Relaxed surfaces of Ti4MoCo (Cmmm)

Miller indices refer to the conventional cell with roughly a = 4.4 Å, b = 9.6 Å, c = 4.4 Å. A slab's termination, or an adsorbate's site, needn't be the most stable one. Unless it was free, the lattice is the bulk crystal's, which may come from another functional.

A (131) slab (4 Co, 4 Mo and 16 Ti atoms), relaxed in RPBE:
24
Lattice="6.2405 0 0 -1.5505 6.7417 0 0 0 21.6204" pbc="T T F"
Ti 0.089 1.829 7.39
Ti 3.059 1.821 7.374
Ti 1.57 4.419 7.617
Ti 4.699 4.418 7.614
Mo 3.142 6.652 7.632
Co 0.016 6.617 7.75
Mo -0.003 4.301 9.638
Co 3.137 4.338 9.637
Ti 1.562 6.542 9.632
Ti 4.714 6.552 9.635
Ti 1.602 2.2 9.734
Ti 4.66 2.165 9.7
Ti 1.538 4.298 11.886
Ti 4.72 4.334 11.92
Co 0.002 2.161 11.983
Mo 3.142 2.198 11.983
Ti 0.027 6.698 11.988
Ti 3.116 6.689 11.985
Co 1.573 6.623 13.871
Ti 1.569 2.08 14.003
Ti 4.681 2.081 14.006
Mo 4.688 6.588 13.988
Ti 0.081 4.678 14.246
Ti 3.05 4.67 14.23

A (131) slab with N added as an adsorbate (4 Co, 4 Mo, 1 N and 16 Ti atoms), relaxed in RPBE with the first 12 atoms held:
25
Lattice="6.2405 0 0 -1.5505 6.7417 0 0 0 21.6204" pbc="T T F"
Ti 0.089 1.829 6.14
Ti 3.059 1.821 6.124
Ti 1.57 4.419 6.367
Ti 4.699 4.418 6.364
Mo 3.142 6.652 6.382
Co 0.016 6.617 6.5
Mo -0.003 4.301 8.388
Co 3.137 4.338 8.387
Ti 1.562 6.542 8.382
Ti 4.714 6.552 8.385
Ti 1.602 2.2 8.484
Ti 4.66 2.165 8.45
Ti 1.529 4.268 10.591
Co 0.004 2.184 10.748
Ti 4.749 4.313 10.723
Ti 0.035 6.715 10.737
Ti 3.104 6.705 10.702
Mo 3.142 2.227 10.775
Co 1.59 6.636 12.575
Mo 4.628 6.557 12.651
Ti 4.677 2.039 12.752
Ti 1.573 1.953 12.956
Ti 3.006 4.596 13.121
Ti 0.121 4.669 13.165
N 1.547 3.6 13.914

A (131) slab with N added as an adsorbate (4 Co, 4 Mo, 1 N and 16 Ti atoms), relaxed in RPBE with the first 12 atoms held:
25
Lattice="6.2405 0 0 -1.5505 6.7417 0 0 0 21.6204" pbc="T T F"
Ti 0.089 1.829 6.14
Ti 3.059 1.821 6.124
Ti 1.57 4.419 6.367
Ti 4.699 4.418 6.364
Mo 3.142 6.652 6.382
Co 0.016 6.617 6.5
Mo -0.003 4.301 8.388
Co 3.137 4.338 8.387
Ti 1.562 6.542 8.382
Ti 4.714 6.552 8.385
Ti 1.602 2.2 8.484
Ti 4.66 2.165 8.45
Ti 1.535 4.251 10.595
Co 0.003 2.115 10.696
Mo 3.138 2.192 10.688
Ti 0.056 6.705 10.746
Ti 3.116 6.715 10.746
Ti 4.737 4.308 10.765
Co 3.177 0.046 12.663
Mo 4.671 6.538 12.683
Ti 1.553 2.018 12.788
Ti 4.683 2.176 12.78
N 4.703 4.259 13.142
Ti 2.84 4.603 13.064
Ti 0.304 4.708 13.115
